Relaxed structures: amorphous Sc0.9Sr0.1O1.24N0.14 on GaN

The learned potential PET-MAD made the insulator by melting and quenching. DFT then relaxed each cell, the stacks only partly.

A periodic stack with two interfaces, and hydrogen caps where the channel is cut (Ga120H18N128O68Sc44Sr5), relaxed in r2SCAN:
383
Lattice="9.5674 5.5237 0 -9.5674 5.5237 0 0 0 46.9337" pbc="T T T"
Ga -6.411 5.501 0.033
Ga 9.525 5.506 0.04
Ga 1.567 2.674 0.144
Ga -0.026 5.489 0.343
N -4.806 4.568 0.649
N -1.651 4.594 0.606
N 4.733 4.612 0.61
N 7.92 4.581 0.64
N -3.241 7.373 0.621
N -0.043 7.354 0.619
N 3.139 7.355 0.599
N 6.329 7.366 0.645
N -0.073 1.818 0.69
N 1.582 4.573 0.656
N -6.376 7.323 0.705
N 1.547 10.09 0.654
Ga -0.017 1.834 2.612
Ga -4.788 4.594 2.58
Ga -1.626 4.589 2.608
Ga 1.616 4.596 2.631
Ga 4.78 4.603 2.562
Ga 7.962 4.604 2.582
Ga -6.363 7.354 2.617
Ga -3.201 7.369 2.567
Ga -0.004 7.391 2.612
Ga 3.187 7.367 2.559
Ga 6.367 7.364 2.578
Ga 1.59 10.124 2.589
N 0 0 3.237
N -4.784 2.762 3.237
N -1.595 2.762 3.237
N 1.595 2.762 3.237
N 4.784 2.762 3.237
N -6.378 5.524 3.237
N -3.189 5.524 3.237
N 0 5.524 3.237
N 3.189 5.524 3.237
N 6.378 5.524 3.237
N -1.595 8.286 3.237
N 1.595 8.286 3.237
Ga 0 0 5.194
Ga -4.784 2.762 5.194
Ga -1.595 2.762 5.194
Ga 1.595 2.762 5.194
Ga 4.784 2.762 5.194
Ga -6.378 5.524 5.194
Ga -3.189 5.524 5.194
Ga 0 5.524 5.194
Ga 3.189 5.524 5.194
Ga 6.378 5.524 5.194
Ga -1.595 8.286 5.194
Ga 1.595 8.286 5.194
N -3.189 1.841 5.835
N 0 1.841 5.835
N 3.189 1.841 5.835
N -7.973 4.603 5.835
N -4.784 4.603 5.835
N -1.595 4.603 5.835
N 1.595 4.603 5.835
N 4.784 4.603 5.835
N 7.973 4.603 5.835
N -3.189 7.365 5.835
N 0 7.365 5.835
N 3.189 7.365 5.835
Ga -3.189 1.841 7.792
Ga 0 1.841 7.792
Ga 3.189 1.841 7.792
Ga -7.973 4.603 7.792
Ga -4.784 4.603 7.792
Ga -1.595 4.603 7.792
Ga 1.595 4.603 7.792
Ga 4.784 4.603 7.792
Ga 7.973 4.603 7.792
Ga -3.189 7.365 7.792
Ga 0 7.365 7.792
Ga 3.189 7.365 7.792
N 0 0 8.432
N -4.784 2.762 8.432
N -1.595 2.762 8.432
N 1.595 2.762 8.432
N 4.784 2.762 8.432
N -6.378 5.524 8.432
N -3.189 5.524 8.432
N 0 5.524 8.432
N 3.189 5.524 8.432
N 6.378 5.524 8.432
N -1.595 8.286 8.432
N 1.595 8.286 8.432
Ga 0 0 10.389
Ga -4.784 2.762 10.389
Ga -1.595 2.762 10.389
Ga 1.595 2.762 10.389
Ga 4.784 2.762 10.389
Ga -6.378 5.524 10.389
Ga -3.189 5.524 10.389
Ga 0 5.524 10.389
Ga 3.189 5.524 10.389
Ga 6.378 5.524 10.389
Ga -1.595 8.286 10.389
Ga 1.595 8.286 10.389
N -3.189 1.841 11.029
N 0 1.841 11.029
N 3.189 1.841 11.029
N -7.973 4.603 11.029
N -4.784 4.603 11.029
N -1.595 4.603 11.029
N 1.595 4.603 11.029
N 4.784 4.603 11.029
N 7.973 4.603 11.029
N -3.189 7.365 11.029
N 0 7.365 11.029
N 3.189 7.365 11.029
H -3.189 1.841 12.049
H 0 1.841 12.049
H 3.189 1.841 12.049
H -7.973 4.603 12.049
H -1.595 4.603 12.049
H 4.784 4.603 12.049
H -3.189 7.365 12.049
H 0 7.365 12.049
H 3.189 7.365 12.049
H -3.189 1.841 16.009
H 0 1.841 16.009
H 3.189 1.841 16.009
H -7.973 4.603 16.009
H -1.595 4.603 16.009
H 4.784 4.603 16.009
H -3.189 7.365 16.009
H 0 7.365 16.009
H 3.189 7.365 16.009
N -3.189 1.841 17.029
N 0 1.841 17.029
N 3.189 1.841 17.029
N -7.973 4.603 17.029
N -4.784 4.603 17.029
N -1.595 4.603 17.029
N 1.595 4.603 17.029
N 4.784 4.603 17.029
N 7.973 4.603 17.029
N -3.189 7.365 17.029
N 0 7.365 17.029
N 3.189 7.365 17.029
Ga 0 0 17.669
Ga -4.784 2.762 17.669
Ga -1.595 2.762 17.669
Ga 1.595 2.762 17.669
Ga 4.784 2.762 17.669
Ga -6.378 5.524 17.669
Ga -3.189 5.524 17.669
Ga 0 5.524 17.669
Ga 3.189 5.524 17.669
Ga 6.378 5.524 17.669
Ga -1.595 8.286 17.669
Ga 1.595 8.286 17.669
N 0 0 19.626
N -4.784 2.762 19.626
N -1.595 2.762 19.626
N 1.595 2.762 19.626
N 4.784 2.762 19.626
N -6.378 5.524 19.626
N -3.189 5.524 19.626
N 0 5.524 19.626
N 3.189 5.524 19.626
N 6.378 5.524 19.626
N -1.595 8.286 19.626
N 1.595 8.286 19.626
Ga -3.189 1.841 20.266
Ga 0 1.841 20.266
Ga 3.189 1.841 20.266
Ga -7.973 4.603 20.266
Ga -4.784 4.603 20.266
Ga -1.595 4.603 20.266
Ga 1.595 4.603 20.266
Ga 4.784 4.603 20.266
Ga 7.973 4.603 20.266
Ga -3.189 7.365 20.266
Ga 0 7.365 20.266
Ga 3.189 7.365 20.266
N -3.189 1.841 22.223
N 0 1.841 22.223
N 3.189 1.841 22.223
N -7.973 4.603 22.223
N -4.784 4.603 22.223
N -1.595 4.603 22.223
N 1.595 4.603 22.223
N 4.784 4.603 22.223
N 7.973 4.603 22.223
N -3.189 7.365 22.223
N 0 7.365 22.223
N 3.189 7.365 22.223
Ga 0 0 22.863
Ga -4.784 2.762 22.863
Ga -1.595 2.762 22.863
Ga 1.595 2.762 22.863
Ga 4.784 2.762 22.863
Ga -6.378 5.524 22.863
Ga -3.189 5.524 22.863
Ga 0 5.524 22.863
Ga 3.189 5.524 22.863
Ga 6.378 5.524 22.863
Ga -1.595 8.286 22.863
Ga 1.595 8.286 22.863
N 0 0 24.82
N -4.784 2.762 24.82
N -1.595 2.762 24.82
N 1.595 2.762 24.82
N 4.784 2.762 24.82
N -6.378 5.524 24.82
N -3.189 5.524 24.82
N 0 5.524 24.82
N 3.189 5.524 24.82
N 6.378 5.524 24.82
N -1.595 8.286 24.82
N 1.595 8.286 24.82
Ga -0.039 1.822 25.424
Ga 1.6 4.66 25.414
Ga -6.331 7.342 25.421
Ga -7.97 4.608 25.462
Ga -4.771 4.596 25.487
Ga -1.594 4.603 25.492
Ga 4.798 4.608 25.491
Ga 7.964 4.6 25.489
Ga -3.176 7.364 25.48
Ga -0.001 7.375 25.472
Ga 3.203 7.375 25.481
Ga 6.375 7.363 25.508
N 0.021 1.857 27.411
N -7.945 4.639 27.387
N -4.728 4.603 27.416
N -1.545 4.606 27.439
N 4.838 4.623 27.436
N 7.987 4.625 27.42
N 1.65 4.665 27.406
N -6.325 7.384 27.396
N -3.146 7.373 27.403
N 0.048 7.377 27.397
N 3.245 7.386 27.424
N -3.149 1.855 27.46
Ga 1.634 2.804 27.487
Ga 1.638 8.327 27.985
Ga -4.735 2.781 28.136
Ga -1.568 2.783 28.15
Ga -6.324 5.503 28.114
Ga -3.148 5.547 28.074
Ga 0.024 5.552 28.075
Ga 3.285 5.551 28.1
Ga -4.71 8.308 28.084
Ga -1.552 8.295 28.129
Ga 0.016 11.034 28.053
Ga 6.425 5.548 28.15
O 1.755 8.425 29.849
O 0.016 0.108 29.89
N -6.246 5.608 29.944
O -3.002 5.554 29.921
O 0.189 5.612 29.917
O 3.304 5.662 29.937
O -4.632 8.28 29.903
O -1.509 2.708 29.98
O -4.676 2.802 30.004
O 6.411 5.571 30.019
N -1.433 8.319 29.973
Sr 1.71 1.91 30.464
Sc 1.76 6.639 30.738
Sc -4.756 6.543 31.002
Sc -1.389 6.496 31.016
Sc 0.051 9.385 30.959
Sc -2.981 3.719 31.118
Sc -6.15 3.909 31.062
Sc -3.066 9.222 31.056
Sc -1.464 1.011 31.31
Sc 4.895 6.375 31.348
O -4.548 4.789 32.146
O -3.1 7.389 32.088
O 0.29 7.391 32.071
O -1.433 10.124 32.136
O 3.11 7.36 32.173
O 0.27 1.624 32.307
N -3.095 1.946 32.267
O 1.794 9.918 32.288
O 5.121 4.573 32.354
O -1.742 4.883 32.422
O -6.35 7.337 32.39
Sc 1.632 8.185 33.343
Sc -7.958 6.193 33.427
Sc 4.243 3.168 33.526
Sr 0.356 3.772 33.621
Sc -3.029 6.015 33.593
Sc -3.085 2.652 34.177
O 3.206 4.468 34.584
O -4.239 7.478 34.727
Sr -1.696 9.491 34.722
O -1.63 6.981 34.846
O 0.646 10.382 34.804
O 1.511 1.945 34.935
O -1.31 2.422 35.021
O -3.29 4.581 35.075
N 1.773 7.522 35.211
Sc 3.399 6.302 35.41
O 4.993 7.624 35.408
O 0.439 4.734 35.809
Sc 0.058 1.024 36.087
Sc -0.064 6.691 36.099
Sc -3.152 6.849 36.371
Sc 1.507 9.314 36.432
Sc -1.168 3.827 36.554
Sc -4.466 3.858 36.562
Sr 2.357 3.44 36.685
O 7.839 5.589 36.954
N -0.183 8.533 37.035
O 3.288 5.7 37.312
O -8.004 5.635 37.426
O -1.612 5.74 37.366
O -3.151 8.445 37.535
O -4.414 5.752 37.623
O 3.392 8.956 37.591
N -0.201 2.412 37.687
O -2.937 3.298 37.678
Sc -1.368 9.462 38.273
Sc -2.103 1.465 38.377
Sc 3.786 7.151 38.52
Sc -2.766 5.017 38.907
Sc 0.971 1.293 38.979
Sc -6.209 5.164 38.991
Sc -4.382 7.883 39.057
N -6.343 7.287 39.346
O 5.519 7.053 39.544
O 8.631 5.872 39.579
O -3.093 6.771 40.117
O 5.915 3.854 40.227
O -4.534 4.453 40.161
O 2.933 7.679 40.224
O -0.518 8.613 40.152
O -1.691 4.492 40.477
N -7.759 5.115 40.483
O 0.799 2.163 40.857
Sc 4.768 8.167 41.099
Sc 1.393 8.698 41.064
Sr 0.584 4.587 41.204
Sc -2.142 8.244 41.167
Sc -0.056 0.369 41.43
Sc -6.858 7.061 41.404
Sc -3.098 5.282 41.659
Sc 5.01 4.64 41.815
O 3.42 3.511 42.21
O 4.713 6.558 42.59
O -1.847 6.76 42.647
O 1.333 6.858 42.552
O -3.618 3.539 42.678
O -4.695 6.24 42.732
O -3.103 9.227 42.828
O -0.087 9.347 42.794
O -1.519 0.916 42.914
O 3.017 9.094 42.873
O 1.389 0.842 42.978
O 0.771 3.819 43.388
Sc -0.182 7.481 43.651
Sc 2.993 7.204 43.752
Sc -3.18 1.884 43.894
Sc -4.939 4.586 43.971
Sc -8.004 4.665 44.02
Sc -3.579 7.426 43.99
Sc 0.069 2.11 44.053
Sc 2.665 3.678 44.128
Sc 7.854 4.703 44.053
O 2.922 5.505 45.017
O 1.396 8.136 45.01
O 4.72 8.177 45.018
O -1.696 8.258 45.04
O -1.663 2.679 45.072
O 4.543 2.848 45.052
O -3.499 5.658 45.082
O 6.446 5.669 45.087
O -0.057 10.96 45.137
O -6.464 5.167 45.182
O 1.634 2.413 45.311
Ga -1.647 2.727 46.895
Ga 4.709 2.766 46.877
Ga -3.267 5.536 46.886
Ga 3.158 5.527 46.853
Ga 6.331 5.533 46.911
Ga -1.659 8.278 46.903
Ga 1.556 8.274 46.865
Ga 4.744 8.268 46.883

A periodic stack with two interfaces, and hydrogen caps where the channel is cut (Ga120H18N128O68Sc44Sr5), relaxed in r2SCAN:
383
Lattice="9.5674 5.5237 0 -9.5674 5.5237 0 0 0 47.0063" pbc="T T T"
Ga -1.586 2.761 0.01
Ga -9.546 5.512 0.046
Ga 3.209 5.522 0
Ga -4.754 8.301 0.015
Ga -1.608 8.279 -0.004
Ga -6.372 5.459 0.073
Ga 6.423 5.538 0.106
Ga 1.606 8.245 0.057
N 0.011 1.837 0.637
N -4.756 4.588 0.639
N -1.599 4.601 0.62
N 1.597 4.581 0.573
N -6.365 7.337 0.631
N -0.002 7.339 0.623
N 3.202 7.354 0.649
N -3.171 1.856 0.663
N 4.802 4.623 0.663
N -3.18 7.354 0.663
N -1.565 10.106 0.669
N 1.591 10.085 0.671
Ga -3.188 1.85 2.602
Ga 0.003 1.845 2.589
Ga 3.19 1.841 2.583
Ga -4.774 4.601 2.589
Ga -1.597 4.605 2.58
Ga 1.593 4.599 2.561
Ga 4.784 4.605 2.606
Ga -3.188 7.362 2.595
Ga -0.003 7.36 2.585
Ga 3.195 7.364 2.594
Ga -1.589 10.12 2.61
Ga 1.593 10.121 2.616
N 0 0 3.237
N -4.784 2.762 3.237
N -1.595 2.762 3.237
N 1.595 2.762 3.237
N 4.784 2.762 3.237
N -6.378 5.524 3.237
N -3.189 5.524 3.237
N 0 5.524 3.237
N 3.189 5.524 3.237
N 6.378 5.524 3.237
N -1.595 8.286 3.237
N 1.595 8.286 3.237
Ga 0 0 5.194
Ga -4.784 2.762 5.194
Ga -1.595 2.762 5.194
Ga 1.595 2.762 5.194
Ga 4.784 2.762 5.194
Ga -6.378 5.524 5.194
Ga -3.189 5.524 5.194
Ga 0 5.524 5.194
Ga 3.189 5.524 5.194
Ga 6.378 5.524 5.194
Ga -1.595 8.286 5.194
Ga 1.595 8.286 5.194
N -3.189 1.841 5.835
N 0 1.841 5.835
N 3.189 1.841 5.835
N -7.973 4.603 5.835
N -4.784 4.603 5.835
N -1.595 4.603 5.835
N 1.595 4.603 5.835
N 4.784 4.603 5.835
N 7.973 4.603 5.835
N -3.189 7.365 5.835
N 0 7.365 5.835
N 3.189 7.365 5.835
Ga -3.189 1.841 7.791
Ga 0 1.841 7.791
Ga 3.189 1.841 7.791
Ga -7.973 4.603 7.791
Ga -4.784 4.603 7.791
Ga -1.595 4.603 7.791
Ga 1.595 4.603 7.791
Ga 4.784 4.603 7.791
Ga 7.973 4.603 7.791
Ga -3.189 7.365 7.791
Ga 0 7.365 7.791
Ga 3.189 7.365 7.791
N 0 0 8.432
N -4.784 2.762 8.432
N -1.595 2.762 8.432
N 1.595 2.762 8.432
N 4.784 2.762 8.432
N -6.378 5.524 8.432
N -3.189 5.524 8.432
N 0 5.524 8.432
N 3.189 5.524 8.432
N 6.378 5.524 8.432
N -1.595 8.286 8.432
N 1.595 8.286 8.432
Ga 0 0 10.389
Ga -4.784 2.762 10.389
Ga -1.595 2.762 10.389
Ga 1.595 2.762 10.389
Ga 4.784 2.762 10.389
Ga -6.378 5.524 10.389
Ga -3.189 5.524 10.389
Ga 0 5.524 10.389
Ga 3.189 5.524 10.389
Ga 6.378 5.524 10.389
Ga -1.595 8.286 10.389
Ga 1.595 8.286 10.389
N -3.189 1.841 11.029
N 0 1.841 11.029
N 3.189 1.841 11.029
N -7.973 4.603 11.029
N -4.784 4.603 11.029
N -1.595 4.603 11.029
N 1.595 4.603 11.029
N 4.784 4.603 11.029
N 7.973 4.603 11.029
N -3.189 7.365 11.029
N 0 7.365 11.029
N 3.189 7.365 11.029
H -3.189 1.841 12.049
H 0 1.841 12.049
H 3.189 1.841 12.049
H -7.973 4.603 12.049
H -1.595 4.603 12.049
H 4.784 4.603 12.049
H -3.189 7.365 12.049
H 0 7.365 12.049
H 3.189 7.365 12.049
H -3.189 1.841 16.009
H 0 1.841 16.009
H 3.189 1.841 16.009
H -7.973 4.603 16.009
H -1.595 4.603 16.009
H 4.784 4.603 16.009
H -3.189 7.365 16.009
H 0 7.365 16.009
H 3.189 7.365 16.009
N -3.189 1.841 17.029
N 0 1.841 17.029
N 3.189 1.841 17.029
N -7.973 4.603 17.029
N -4.784 4.603 17.029
N -1.595 4.603 17.029
N 1.595 4.603 17.029
N 4.784 4.603 17.029
N 7.973 4.603 17.029
N -3.189 7.365 17.029
N 0 7.365 17.029
N 3.189 7.365 17.029
Ga 0 0 17.669
Ga -4.784 2.762 17.669
Ga -1.595 2.762 17.669
Ga 1.595 2.762 17.669
Ga 4.784 2.762 17.669
Ga -6.378 5.524 17.669
Ga -3.189 5.524 17.669
Ga 0 5.524 17.669
Ga 3.189 5.524 17.669
Ga 6.378 5.524 17.669
Ga -1.595 8.286 17.669
Ga 1.595 8.286 17.669
N 0 0 19.626
N -4.784 2.762 19.626
N -1.595 2.762 19.626
N 1.595 2.762 19.626
N 4.784 2.762 19.626
N -6.378 5.524 19.626
N -3.189 5.524 19.626
N 0 5.524 19.626
N 3.189 5.524 19.626
N 6.378 5.524 19.626
N -1.595 8.286 19.626
N 1.595 8.286 19.626
Ga -3.189 1.841 20.266
Ga 0 1.841 20.266
Ga 3.189 1.841 20.266
Ga -7.973 4.603 20.266
Ga -4.784 4.603 20.266
Ga -1.595 4.603 20.266
Ga 1.595 4.603 20.266
Ga 4.784 4.603 20.266
Ga 7.973 4.603 20.266
Ga -3.189 7.365 20.266
Ga 0 7.365 20.266
Ga 3.189 7.365 20.266
N -3.189 1.841 22.223
N 0 1.841 22.223
N 3.189 1.841 22.223
N -7.973 4.603 22.223
N -4.784 4.603 22.223
N -1.595 4.603 22.223
N 1.595 4.603 22.223
N 4.784 4.603 22.223
N 7.973 4.603 22.223
N -3.189 7.365 22.223
N 0 7.365 22.223
N 3.189 7.365 22.223
Ga 0 0 22.863
Ga -4.784 2.762 22.863
Ga -1.595 2.762 22.863
Ga 1.595 2.762 22.863
Ga 4.784 2.762 22.863
Ga -6.378 5.524 22.863
Ga -3.189 5.524 22.863
Ga 0 5.524 22.863
Ga 3.189 5.524 22.863
Ga 6.378 5.524 22.863
Ga -1.595 8.286 22.863
Ga 1.595 8.286 22.863
N 0 0 24.82
N -4.784 2.762 24.82
N -1.595 2.762 24.82
N 1.595 2.762 24.82
N 4.784 2.762 24.82
N -6.378 5.524 24.82
N -3.189 5.524 24.82
N 0 5.524 24.82
N 3.189 5.524 24.82
N 6.378 5.524 24.82
N -1.595 8.286 24.82
N 1.595 8.286 24.82
Ga -4.77 4.599 25.419
Ga 1.565 10.125 25.447
Ga 0.01 1.841 25.521
Ga 3.181 1.877 25.462
Ga -1.586 4.603 25.469
Ga 1.596 4.597 25.496
Ga 4.782 4.613 25.473
Ga 7.972 4.612 25.49
Ga -3.191 7.375 25.475
Ga -0.009 7.36 25.453
Ga 3.186 7.355 25.469
Ga 6.386 7.357 25.468
N 3.168 1.875 27.442
N -8.013 4.637 27.44
N -4.79 4.623 27.392
N -1.592 4.617 27.422
N 1.584 4.59 27.422
N 4.767 4.623 27.404
N 7.962 4.637 27.426
N -3.212 7.387 27.414
N -0.02 7.373 27.38
N 3.177 7.375 27.403
N 6.378 7.362 27.415
N 0.01 1.844 27.468
Ga -6.399 5.552 27.734
Ga -4.785 2.77 27.99
Ga -1.584 2.76 28.038
Ga -3.191 5.544 28.018
Ga 0.028 5.541 28.027
Ga 1.565 8.294 27.989
Ga 4.758 2.805 28.06
Ga 3.162 5.504 28.119
Ga 6.351 5.513 28.077
Ga -1.594 8.319 28.071
Ga -0.046 0.033 28.207
Ga 1.569 2.779 28.313
O -4.783 2.809 29.823
O 1.53 8.248 29.816
O -1.754 2.869 29.887
O 4.849 2.906 29.902
O -3.148 5.578 29.869
O 0.013 5.591 29.932
N -1.589 8.344 29.935
N 3.161 5.534 29.989
O 6.28 5.537 29.973
O 9.358 5.513 30.03
N 1.596 2.84 30.144
Sc 3.189 7.441 30.637
Sc -3.2 7.425 30.696
Sc -1.591 4.638 30.806
Sc -3.249 1.94 30.906
Sc -0.003 7.507 30.944
Sc 1.582 4.521 31.079
Sc 4.63 4.587 31.13
Sc 7.915 4.651 31.084
Sr 0.412 1.582 31.814
O 4.703 6.717 32.035
O -1.576 6.42 32.058
O 7.571 6.441 32.194
O -3.278 8.952 32.175
O -0.196 4.044 32.315
O 1.9 7.267 32.292
O -3.112 3.567 32.495
O -0.424 8.927 32.48
O 3.1 4.551 32.709
O -6.691 4.681 33.212
Sc -2.134 7.877 33.408
Sc -4.672 4.581 33.478
Sc 3.37 6.354 33.456
Sc 1.41 8.913 33.458
Sc -1.447 4.738 33.682
O -3.414 6.103 33.824
Sc -2.842 1.682 33.887
O 4.899 6.885 34.778
O 7.929 6.054 34.932
O -1.963 3.257 35.005
O 2.233 7.428 35.026
O -0.388 5.777 35.082
O 0.932 2.048 35.185
O 0.558 9.507 35.215
O -1.794 8.177 35.349
O -4.977 4.22 35.421
Sr 1.621 4.24 35.633
Sr -7.278 5.664 35.712
Sc 0.256 7.503 35.94
Sc -0.779 2.053 36.143
Sc 3.935 7.968 36.129
Sc -1.345 10.039 36.105
Sr -3.162 5.959 36.158
O 0.043 3.553 37.532
O 7.971 6.164 37.501
O -0.228 8.898 37.613
O 6.392 3.833 37.692
O 1.229 6.585 37.65
O 2.967 3.912 37.779
O -6.405 3.708 37.938
O -7.751 6.533 37.946
O 4.614 6.842 37.865
O -4.676 6.41 38.088
O -1.845 6.465 38.095
Sc -0.214 5.275 38.442
Sc 4.6 3.019 38.453
Sc 6.347 5.778 38.505
Sc 1.412 8.456 38.685
Sc -1.74 8.42 38.8
Sc 1.375 2.66 38.945
Sc 2.998 5.524 39.088
Sc -6.446 5.647 39.081
Sc 4.481 8.24 39.362
Sc -3.244 5.816 39.507
O 1.199 4.846 39.908
O 3.293 2.068 39.966
N 4.713 4.612 39.97
O 2.796 7.449 40.024
O -1.571 4.769 40.076
O 6.202 7.313 40.091
O 1.531 10.033 40.141
O 7.749 4.572 40.203
O 0.001 1.97 40.282
O -4.821 4.614 40.265
O -3.203 7.639 40.27
O -0.199 7.657 40.289
Sc 9.342 5.636 40.95
Sc -1.68 2.849 41.238
Sc 4.716 2.722 41.303
Sc -0.163 5.697 41.351
Sc 6.02 5.706 41.462
Sc 1.569 8.418 41.55
Sc -1.605 8.606 41.732
N -1.678 0.992 42.265
Sc -4.881 4.711 42.357
O -0.434 4.079 42.521
O 6.131 3.721 42.645
O -3.112 3.899 42.559
O 1.267 6.635 42.646
N 0.095 9.38 42.667
N -5.057 6.741 42.766
O -1.571 6.793 42.754
O 3.02 9.109 42.841
O 4.621 6.103 42.862
Sr 1.621 4.438 43.737
Sc -1.834 4.399 44.037
Sc 3.5 7.382 44.036
Sc -3.235 7.346 44.065
Sc -0.09 7.339 44.148
Sc 1.48 9.968 44.217
Sc -1.455 0.924 44.265
Sc 5.12 4.746 44.312
Sc -6.173 7.124 44.487
O 1.76 2.567 45.1
O -1.542 2.75 45.149
N 4.859 2.836 45.142
O -0.116 5.505 45.081
O -3.125 5.599 45.105
O 3.348 5.571 45.141
O -6.528 5.346 45.226
O -9.49 5.504 45.196
O -1.632 8.137 45.164
O 1.572 8.189 45.151
O 4.73 8.219 45.166
O 6.599 5.571 45.26
Ga 1.605 2.716 46.941
Ga -4.76 2.754 46.966
Ga -3.193 5.532 46.973
Ga -0.016 5.502 46.962
